Relaxed structures: P63/m Nb3Te4(10-10) on P-4m2 HgCdTe2(100) [zincblende (110)]

3 cells of Nb3Te4(10-10) on 4 of HgCdTe2(100), with [1-213] along [021]; the film is strained by +3.4% and −0.7% in the plane and −1.7% along its normal. The learned potential PET-MAD placed the film on the substrate, for up to three pairs of terminations. DFT then relaxed up to 6 Å on each side of the interface, with the rest of the substrate held and the rest of the film rigid, and the same atoms of each slab alone.

The interface (20 Cd, 20 Hg, 36 Nb and 88 Te atoms), relaxed in r2SCAN+rVV10:
164
Lattice="9.2178 6.5552 0 -9.2178 6.5552 0 0 0 53.76" pbc="T T F"
Te 0.003 1.51 6.964
Te -4.606 8.066 6.964
Te 0.003 8.066 6.964
Te 4.612 8.066 6.964
Cd -2.301 2.846 7.785
Cd 2.307 2.846 7.785
Cd -2.302 9.401 7.785
Cd 2.307 9.401 7.785
Hg 0.003 0.12 9.387
Hg -4.606 6.675 9.387
Hg 0.003 6.675 9.387
Hg 4.612 6.675 9.387
Te -6.912 4.975 9.556
Te -2.304 4.975 9.556
Te 2.305 4.975 9.556
Te 6.914 4.975 9.556
Te 0 1.646 11.809
Cd -2.304 3.278 11.809
Cd 2.304 3.278 11.809
Te -4.609 8.201 11.809
Te 0 8.201 11.809
Te 4.609 8.201 11.809
Cd -2.304 9.833 11.809
Cd 2.304 9.833 11.809
Hg 0 0 14.114
Te -2.304 4.909 14.114
Te 2.304 4.909 14.114
Hg -4.609 6.555 14.114
Hg 0 6.555 14.114
Hg 4.609 6.555 14.114
Te -2.304 11.464 14.114
Te 2.304 11.464 14.114
Te 0 1.646 16.418
Cd -2.304 3.278 16.418
Cd 2.304 3.278 16.418
Te -4.609 8.201 16.418
Te 0 8.201 16.418
Te 4.609 8.201 16.418
Cd -2.304 9.833 16.418
Cd 2.304 9.833 16.418
Hg 0 0 18.723
Te -2.304 4.909 18.723
Te 2.304 4.909 18.723
Hg -4.609 6.555 18.723
Hg 0 6.555 18.723
Hg 4.609 6.555 18.723
Te -2.304 11.464 18.723
Te 2.304 11.464 18.723
Te 0 1.646 21.027
Cd -2.304 3.278 21.027
Cd 2.304 3.278 21.027
Te -4.609 8.201 21.027
Te 0 8.201 21.027
Te 4.609 8.201 21.027
Cd -2.304 9.833 21.027
Cd 2.304 9.833 21.027
Hg 0 0 23.332
Te -2.304 4.909 23.332
Te 2.304 4.909 23.332
Hg -4.609 6.555 23.332
Hg 0 6.555 23.332
Hg 4.609 6.555 23.332
Te -2.304 11.464 23.332
Te 2.304 11.464 23.332
Cd 2.216 2.946 25.314
Te -4.517 8.269 25.497
Cd 2.286 9.797 25.59
Te -0.197 1.61 25.676
Te 0.07 8.143 25.661
Te 4.629 8.139 25.749
Cd -2.153 9.851 25.653
Cd -2.364 3.51 25.865
Hg 4.713 5.889 27.389
Hg 0.066 12.46 27.374
Te -6.667 4.892 27.803
Te -1.714 5.524 27.858
Te 2.317 4.148 27.959
Hg -4.795 7.432 28.222
Te -2.234 11.133 28.204
Hg 1.187 7.326 28.438
Nb 0.234 5.029 29.997
Nb -2.743 6.759 30.142
Nb 3.204 2.808 30.176
Te -1.237 2.723 30.344
Te -4.387 4.625 30.536
Te -7.474 7.125 30.547
Te 2.623 5.106 31.545
Te -3.552 9.163 31.459
Te -0.441 7.151 31.583
Nb 0.997 2.834 31.995
Nb -1.983 4.824 32.029
Nb -5.045 6.845 31.978
Te -0.459 0.548 33.503
Te -3.512 2.704 33.509
Te -6.608 4.883 33.514
Te 2.955 2.115 34.016
Te 5.377 5.541 34.041
Te -0.778 9.934 34.047
Te -0.107 4.346 34.11
Te -3.199 6.482 34.087
Te 2.308 7.757 34.066
Nb 2.669 5.021 34.518
Nb -0.393 7.205 34.538
Nb -3.469 9.37 34.517
Nb 6.907 7.709 35.504
Nb 3.834 9.894 35.504
Nb 0.761 12.079 35.504
Nb 0.533 1.967 35.664
Nb -2.539 4.152 35.664
Nb -5.612 6.338 35.664
Nb 4.769 4.704 36.631
Nb 1.696 6.889 36.631
Nb -1.376 9.074 36.631
Te 2.063 4.162 37.115
Te 7.558 5.383 37.105
Te -1.009 6.347 37.115
Te 4.485 7.569 37.105
Te -4.082 8.532 37.115
Te 1.413 9.754 37.105
Te -1.326 2.618 37.661
Te -4.398 4.803 37.661
Te -7.471 6.988 37.661
Nb 6.401 7.023 39.207
Nb 3.328 9.208 39.207
Nb 0.256 11.393 39.207
Te 4.82 4.762 39.608
Te 1.747 6.947 39.608
Te -1.325 9.132 39.608
Te -0.458 0.54 40.711
Te -3.53 2.725 40.711
Te -6.603 4.91 40.711
Nb 4.108 7.023 41.108
Nb 1.035 9.208 41.108
Nb -2.037 11.393 41.108
Te 2.679 4.98 42.766
Te -0.393 7.165 42.766
Te -3.466 9.35 42.766
Te -0.698 3.452 43.029
Te -3.77 5.637 43.029
Te -6.843 7.822 43.029
Te 6.091 6.567 43.205
Te 3.018 8.752 43.205
Te -0.055 10.938 43.205
Nb -0.338 0.703 43.632
Nb -3.411 2.888 43.632
Nb -6.483 5.073 43.632
Nb 3.844 3.367 44.726
Nb 0.772 5.552 44.726
Nb -2.301 7.737 44.726
Nb 3.725 6.483 44.835
Nb 0.652 8.668 44.835
Nb -2.42 10.853 44.835
Nb -1.225 2.718 45.581
Nb -4.297 4.903 45.581
Nb -7.37 7.088 45.581
Te 8.398 6.582 46.322
Te 5.325 8.767 46.322
Te 2.252 10.953 46.322
Te 1.47 3.266 46.459
Te -1.602 5.451 46.459
Te -4.675 7.636 46.459
Te 4.901 4.878 46.774
Te 1.828 7.064 46.774
Te -1.245 9.248 46.774

The strained slab of P63/m Nb3Te4(10-10) alone (36 Nb and 48 Te atoms), relaxed in r2SCAN+rVV10:
84
Lattice="9.2178 6.5552 0 -9.2178 6.5552 0 0 0 30.24" pbc="T T F"
Te -1.375 2.492 6.841
Nb 3.237 2.485 6.814
Te -4.447 4.677 6.841
Nb 0.164 4.67 6.814
Te -7.52 6.862 6.841
Nb -2.908 6.855 6.814
Te 2.615 4.867 8.08
Te -0.458 7.052 8.08
Te -3.531 9.237 8.08
Nb 0.984 2.56 8.436
Nb -2.088 4.745 8.436
Nb -5.161 6.931 8.436
Te -0.458 0.482 10.088
Te -3.531 2.667 10.088
Te -6.604 4.852 10.088
Te -0.13 4.257 10.621
Te 5.367 5.497 10.621
Te -3.203 6.442 10.621
Te 2.294 7.682 10.621
Te -6.276 8.627 10.621
Te -0.778 9.867 10.621
Nb 2.671 4.957 11.116
Nb -0.402 7.143 11.116
Nb -3.475 9.328 11.116
Nb 6.904 7.674 12.085
Nb 3.831 9.859 12.085
Nb 0.759 12.044 12.085
Nb 0.531 1.932 12.245
Nb -2.542 4.117 12.245
Nb -5.614 6.302 12.245
Nb 4.766 4.668 13.213
Nb 1.694 6.854 13.213
Nb -1.379 9.039 13.213
Te 2.061 4.127 13.697
Te -1.012 6.312 13.697
Te 4.483 7.533 13.686
Te -4.085 8.497 13.697
Te 1.41 9.718 13.686
Te -1.663 11.903 13.686
Te -1.328 2.583 14.242
Te -4.401 4.768 14.242
Te -7.473 6.953 14.242
Nb 6.398 6.987 15.789
Nb 3.326 9.172 15.789
Nb 0.253 11.357 15.789
Te 4.817 4.726 16.19
Te 1.745 6.911 16.19
Te -1.328 9.097 16.19
Te -0.46 0.504 17.292
Te -3.533 2.69 17.292
Te -6.606 4.875 17.292
Nb 4.105 6.988 17.689
Nb 1.032 9.173 17.689
Nb -2.04 11.358 17.689
Te 2.677 4.944 19.347
Te -0.396 7.129 19.347
Te -3.469 9.314 19.347
Te -0.701 3.417 19.61
Te -3.773 5.602 19.61
Te -6.846 7.787 19.61
Te 6.088 6.532 19.786
Te 3.015 8.717 19.786
Te -0.057 10.902 19.786
Nb -0.341 0.668 20.213
Nb -3.413 2.853 20.213
Nb -6.486 5.038 20.213
Nb 3.842 3.332 21.307
Nb 0.769 5.517 21.307
Nb -2.304 7.702 21.307
Nb 3.722 6.447 21.416
Nb 0.65 8.632 21.416
Nb -2.423 10.817 21.416
Nb -1.227 2.683 22.162
Nb -4.3 4.868 22.162
Nb -7.373 7.053 22.162
Te 8.395 6.547 22.903
Te 5.322 8.732 22.903
Te 2.25 10.917 22.903
Te 1.468 3.231 23.04
Te -1.605 5.416 23.04
Te -4.678 7.601 23.04
Te 4.898 4.843 23.355
Te 1.825 7.028 23.355
Te -1.247 9.213 23.355

The interface (20 Cd, 20 Hg, 36 Nb and 88 Te atoms), relaxed in r2SCAN+rVV10:
164
Lattice="9.2178 6.5552 0 -9.2178 6.5552 0 0 0 53.76" pbc="T T F"
Te -2.307 4.779 7.021
Te 2.302 4.779 7.021
Te -2.307 11.334 7.021
Te 2.302 11.334 7.021
Hg -4.61 6.106 7.82
Hg -0.001 6.106 7.82
Hg 4.608 6.106 7.82
Hg -0.001 12.661 7.82
Cd -2.302 3.359 9.461
Cd 2.307 3.359 9.461
Cd -2.302 9.914 9.461
Cd 2.307 9.914 9.461
Te 0.002 1.704 9.563
Te -4.607 8.259 9.563
Te 0.002 8.259 9.563
Te 4.611 8.259 9.563
Hg 0 0 11.844
Te -2.304 4.909 11.844
Te 2.304 4.909 11.844
Hg -4.609 6.555 11.844
Hg 0 6.555 11.844
Hg 4.609 6.555 11.844
Te -2.304 11.464 11.844
Te 2.304 11.464 11.844
Te 0 1.646 14.148
Cd -2.304 3.278 14.148
Cd 2.304 3.278 14.148
Te -4.609 8.201 14.148
Te 0 8.201 14.148
Te 4.609 8.201 14.148
Cd -2.304 9.833 14.148
Cd 2.304 9.833 14.148
Hg 0 0 16.452
Te -2.304 4.909 16.452
Te 2.304 4.909 16.452
Hg -4.609 6.555 16.452
Hg 0 6.555 16.452
Hg 4.609 6.555 16.452
Te -2.304 11.464 16.452
Te 2.304 11.464 16.452
Te 0 1.646 18.757
Cd -2.304 3.278 18.757
Cd 2.304 3.278 18.757
Te -4.609 8.201 18.757
Te 0 8.201 18.757
Te 4.609 8.201 18.757
Cd -2.304 9.833 18.757
Cd 2.304 9.833 18.757
Hg 0 0 21.061
Te -2.304 4.909 21.061
Te 2.304 4.909 21.061
Hg -4.609 6.555 21.061
Hg 0 6.555 21.061
Hg 4.609 6.555 21.061
Te -2.304 11.464 21.061
Te 2.304 11.464 21.061
Te 0 1.646 23.366
Cd -2.304 3.278 23.366
Cd 2.304 3.278 23.366
Te -4.609 8.201 23.366
Te 0 8.201 23.366
Te 4.609 8.201 23.366
Cd -2.304 9.833 23.366
Cd 2.304 9.833 23.366
Hg -0.037 6.105 25.246
Te -2.542 4.958 25.647
Te 6.991 5.044 25.552
Hg -9.068 6.587 25.625
Te 2.382 4.84 25.693
Hg 4.614 6.671 25.773
Te 2.329 11.322 25.81
Hg -4.848 6.853 25.973
Cd -2.367 2.856 27.465
Cd 2.247 9.085 27.524
Te -0.114 7.501 27.937
Te -4.219 8.906 27.853
Te -0.062 1.441 27.961
Cd -1.596 10.344 27.979
Cd 1.588 3.813 28.314
Te 4.627 7.929 28.292
Nb -2.197 8.318 29.991
Nb 3.98 3.599 30.134
Nb 0.729 6.138 30.21
Te -3.745 6.076 30.349
Te -0.847 3.924 30.458
Te -6.838 7.965 30.524
Te 3.207 6.018 31.436
Te 0.165 8.482 31.524
Te -2.869 10.541 31.469
Nb 1.629 3.71 31.815
Nb -1.492 6.216 31.964
Nb -4.457 8.229 32.006
Te 0.136 1.742 33.478
Te -2.933 3.955 33.471
Te -5.988 6.113 33.478
Te 3.524 3.344 34.01
Te 0.487 5.51 33.971
Te 5.971 6.781 34.006
Te 2.905 8.945 34.004
Te -0.163 11.16 34.028
Te -2.576 7.756 34.077
Nb 3.285 6.222 34.49
Nb 0.194 8.426 34.487
Nb -2.867 10.608 34.485
Nb -1.711 2.385 35.468
Nb -4.783 4.57 35.468
Nb -7.856 6.755 35.468
Nb 1.134 3.198 35.628
Nb -1.939 5.383 35.628
Nb -5.011 7.568 35.628
Nb 5.369 5.935 36.595
Nb 2.297 8.12 36.595
Nb -0.776 10.305 36.595
Te 2.664 5.393 37.08
Te 8.159 6.614 37.069
Te -0.409 7.578 37.08
Te 5.086 8.799 37.069
Te -3.481 9.763 37.08
Te 2.013 10.984 37.069
Te -0.725 3.849 37.625
Te -3.798 6.034 37.625
Te -6.87 8.219 37.625
Nb -2.216 1.698 39.171
Nb -5.289 3.883 39.171
Nb -8.361 6.068 39.171
Te 5.42 5.992 39.572
Te 2.348 8.178 39.572
Te -0.725 10.363 39.572
Te 0.143 1.77 40.675
Te -2.93 3.956 40.675
Te -6.002 6.141 40.675
Nb 7.781 6.069 41.072
Nb 4.708 8.254 41.072
Nb 1.636 10.439 41.072
Te 3.28 6.21 42.73
Te 0.207 8.395 42.73
Te -2.865 10.58 42.73
Te 2.975 2.498 42.992
Te -0.097 4.683 42.992
Te -3.17 6.868 42.992
Te 6.691 7.798 43.169
Te 3.619 9.983 43.169
Te 0.546 12.168 43.169
Nb 0.263 1.934 43.596
Nb -2.81 4.119 43.596
Nb -5.883 6.304 43.596
Nb 4.445 4.598 44.69
Nb 1.372 6.783 44.69
Nb -1.7 8.968 44.69
Nb 7.398 5.528 44.799
Nb 4.325 7.713 44.799
Nb 1.253 9.898 44.799
Nb 2.449 1.764 45.544
Nb -0.624 3.949 45.544
Nb -3.697 6.134 45.544
Te -0.22 1.258 46.286
Te -3.292 3.443 46.286
Te -6.365 5.628 46.286
Te 2.071 4.497 46.423
Te -1.002 6.682 46.423
Te -4.074 8.867 46.423
Te 5.501 6.109 46.738
Te 2.428 8.294 46.738
Te -0.644 10.479 46.738

The interface (20 Cd, 20 Hg, 36 Nb and 88 Te atoms), relaxed in r2SCAN+rVV10:
164
Lattice="9.2178 6.5552 0 -9.2178 6.5552 0 0 0 53.76" pbc="T T F"
Te -2.307 4.779 6.572
Te 2.302 4.779 6.572
Te -2.307 11.334 6.572
Te 2.302 11.334 6.572
Hg -4.61 6.106 7.371
Hg -0.001 6.106 7.371
Hg 4.608 6.106 7.371
Hg -0.001 12.661 7.371
Cd -2.302 3.359 9.013
Cd 2.307 3.359 9.013
Cd -2.302 9.914 9.013
Cd 2.307 9.914 9.013
Te 0.002 1.704 9.115
Te -4.607 8.259 9.115
Te 0.002 8.259 9.115
Te 4.611 8.259 9.115
Hg 0 0 11.395
Te -2.304 4.909 11.395
Te 2.304 4.909 11.395
Hg -4.609 6.555 11.395
Hg 0 6.555 11.395
Hg 4.609 6.555 11.395
Te -2.304 11.464 11.395
Te 2.304 11.464 11.395
Te 0 1.646 13.699
Cd -2.304 3.278 13.699
Cd 2.304 3.278 13.699
Te -4.609 8.201 13.699
Te 0 8.201 13.699
Te 4.609 8.201 13.699
Cd -2.304 9.833 13.699
Cd 2.304 9.833 13.699
Hg 0 0 16.004
Te -2.304 4.909 16.004
Te 2.304 4.909 16.004
Hg -4.609 6.555 16.004
Hg 0 6.555 16.004
Hg 4.609 6.555 16.004
Te -2.304 11.464 16.004
Te 2.304 11.464 16.004
Te 0 1.646 18.308
Cd -2.304 3.278 18.308
Cd 2.304 3.278 18.308
Te -4.609 8.201 18.308
Te 0 8.201 18.308
Te 4.609 8.201 18.308
Cd -2.304 9.833 18.308
Cd 2.304 9.833 18.308
Hg 0 0 20.613
Te -2.304 4.909 20.613
Te 2.304 4.909 20.613
Hg -4.609 6.555 20.613
Hg 0 6.555 20.613
Hg 4.609 6.555 20.613
Te -2.304 11.464 20.613
Te 2.304 11.464 20.613
Te 0 1.646 22.917
Cd -2.304 3.278 22.917
Cd 2.304 3.278 22.917
Te -4.609 8.201 22.917
Te 0 8.201 22.917
Te 4.609 8.201 22.917
Cd -2.304 9.833 22.917
Cd 2.304 9.833 22.917
Te 2.246 4.943 25.181
Te -6.914 4.958 25.213
Te -2.355 5.012 25.157
Hg 4.597 6.52 25.186
Te -2.273 11.487 25.196
Hg 0.032 0.114 25.316
Hg -0.048 6.687 25.317
Hg -4.655 6.724 25.4
Cd -2.323 2.885 26.914
Cd 2.282 2.872 27.009
Cd -2.335 9.442 27.057
Cd 2.228 9.473 27.106
Te 4.58 8.039 27.518
Te -0.044 1.539 27.703
Te -0.052 8.026 27.752
Te -4.642 8.118 27.873
Te 7.636 5.864 30.662
Te 1.491 10.295 30.652
Te 4.537 8.052 30.887
Te -7.4 7.497 31.045
Te -1.239 3.118 31.079
Te -4.319 5.265 31.075
Te 4.143 4.178 31.165
Te 1.038 6.364 31.195
Te -2.012 8.542 31.195
Nb 1.477 3.675 31.892
Nb -1.636 5.849 31.902
Nb -4.686 8.027 31.851
Nb -0.425 10.821 32.62
Nb 5.806 6.379 32.66
Nb 2.522 8.684 32.652
Nb -0.526 0.804 32.767
Nb -3.54 3.047 32.827
Nb -6.739 5.235 32.77
Nb 3.614 3.468 33.849
Nb 0.552 5.646 33.875
Nb -2.566 7.819 33.864
Te 3.358 6.377 34.264
Te 0.236 8.537 34.286
Te -2.795 10.706 34.284
Te -5.262 7.285 34.425
Te 0.92 2.908 34.452
Te -2.151 5.096 34.473
Te 6.78 7.92 34.738
Te 3.662 10.139 34.704
Te 0.592 12.298 34.741
Nb 5.329 5.912 36.383
Nb 2.256 8.097 36.383
Nb -0.816 10.282 36.383
Te 3.748 3.651 36.785
Te 0.675 5.836 36.785
Te -2.397 8.021 36.785
Te 7.688 5.985 37.887
Te 4.616 8.17 37.887
Te 1.543 10.355 37.887
Nb 3.036 5.913 38.284
Nb -0.037 8.098 38.284
Nb -3.11 10.283 38.284
Te 1.547 3.756 39.838
Te -1.525 5.941 39.838
Te -4.598 8.126 39.838
Te -1.844 2.211 40.387
Te -4.917 4.396 40.387
Te 4.949 5.364 40.387
Te -7.99 6.581 40.387
Te 1.876 7.549 40.387
Te -1.197 9.734 40.387
Nb 7.74 6.037 40.87
Nb 4.667 8.222 40.87
Nb 1.595 10.407 40.87
Nb 2.762 2.229 41.833
Nb -0.311 4.414 41.833
Nb -3.383 6.599 41.833
Nb 2.534 5.227 41.993
Nb -0.539 7.412 41.993
Nb -3.611 9.597 41.993
Nb 6.764 7.941 42.96
Nb 3.691 10.126 42.96
Nb 0.618 12.311 42.96
Te 0.341 2.077 43.431
Te -2.731 4.262 43.431
Te -5.804 6.447 43.431
Te 7.14 5.214 43.462
Te 4.068 7.399 43.462
Te 0.995 9.584 43.462
Te 3.751 3.679 43.983
Te 0.678 5.864 43.983
Te -2.394 8.049 43.983
Nb -0.799 3.736 45.557
Nb -3.872 5.921 45.557
Nb -6.945 8.106 45.557
Te 6.775 7.965 46.013
Te 3.702 10.15 46.013
Te 0.63 12.335 46.013
Te 1.592 3.851 47.139
Te -1.481 6.036 47.139
Te -4.553 8.221 47.139
Nb 0.058 1.675 47.196
Nb -3.015 3.86 47.196
Nb -6.087 6.045 47.196

The strained slab of P63/m Nb3Te4(10-10) alone (36 Nb and 48 Te atoms), relaxed in r2SCAN+rVV10:
84
Lattice="9.2178 6.5552 0 -9.2178 6.5552 0 0 0 30.24" pbc="T T F"
Te 7.616 5.896 6.851
Te 4.544 8.08 6.851
Te 1.471 10.265 6.852
Te -1.26 3.115 7.23
Te -4.333 5.3 7.232
Te -7.406 7.486 7.231
Te 4.106 4.174 7.358
Te 1.033 6.359 7.357
Te -2.04 8.545 7.358
Nb 1.435 3.666 8.067
Nb -1.638 5.851 8.067
Nb -4.71 8.035 8.067
Nb 5.709 6.461 8.795
Nb 2.635 8.643 8.794
Nb -0.437 10.831 8.795
Nb -0.557 0.839 8.945
Nb -3.625 3.021 8.945
Nb -6.702 5.212 8.946
Nb 3.596 3.462 10.044
Nb 0.524 5.648 10.043
Nb -2.549 7.832 10.043
Te 3.335 6.365 10.433
Te 0.262 8.55 10.434
Te -2.811 10.736 10.433
Te 0.895 2.911 10.633
Te -2.176 5.095 10.634
Te -5.25 7.28 10.634
Te 6.74 7.94 10.897
Te 3.668 10.125 10.893
Te 0.594 12.311 10.895
Nb 5.319 5.917 12.547
Nb 2.246 8.102 12.547
Nb -0.826 10.287 12.547
Te 3.738 3.656 12.949
Te 0.665 5.841 12.949
Te -2.408 8.026 12.949
Te 7.678 5.99 14.051
Te 4.605 8.175 14.051
Te 1.533 10.36 14.051
Nb 3.025 5.918 14.448
Nb -0.047 8.103 14.448
Nb -3.12 10.288 14.448
Te 1.537 3.761 16.002
Te -1.536 5.946 16.002
Te -4.608 8.131 16.002
Te -1.855 2.216 16.551
Te -4.927 4.401 16.551
Te 4.938 5.369 16.551
Te -8 6.586 16.551
Te 1.866 7.554 16.551
Te -1.207 9.739 16.551
Nb 7.73 6.042 17.034
Nb 4.657 8.227 17.034
Nb 1.585 10.412 17.034
Nb 2.752 2.234 17.997
Nb -0.321 4.419 17.997
Nb -3.394 6.604 17.997
Nb 2.524 5.232 18.157
Nb -0.549 7.417 18.157
Nb -3.621 9.602 18.157
Nb 6.753 7.946 19.124
Nb 3.681 10.131 19.124
Nb 0.608 12.316 19.124
Te 0.331 2.082 19.595
Te -2.742 4.267 19.595
Te 7.13 5.219 19.626
Te -5.814 6.452 19.595
Te 4.057 7.404 19.626
Te 0.985 9.589 19.626
Te 3.741 3.683 20.147
Te 0.668 5.869 20.147
Te -2.405 8.054 20.147
Nb -0.81 3.741 21.721
Nb -3.882 5.926 21.721
Nb -6.955 8.111 21.721
Te 6.765 7.97 22.178
Te 3.692 10.155 22.178
Te 0.62 12.34 22.178
Te 1.582 3.856 23.303
Te -1.491 6.041 23.303
Te -4.564 8.226 23.303
Nb 0.048 1.68 23.361
Nb -3.025 3.865 23.361
Nb -6.098 6.05 23.361
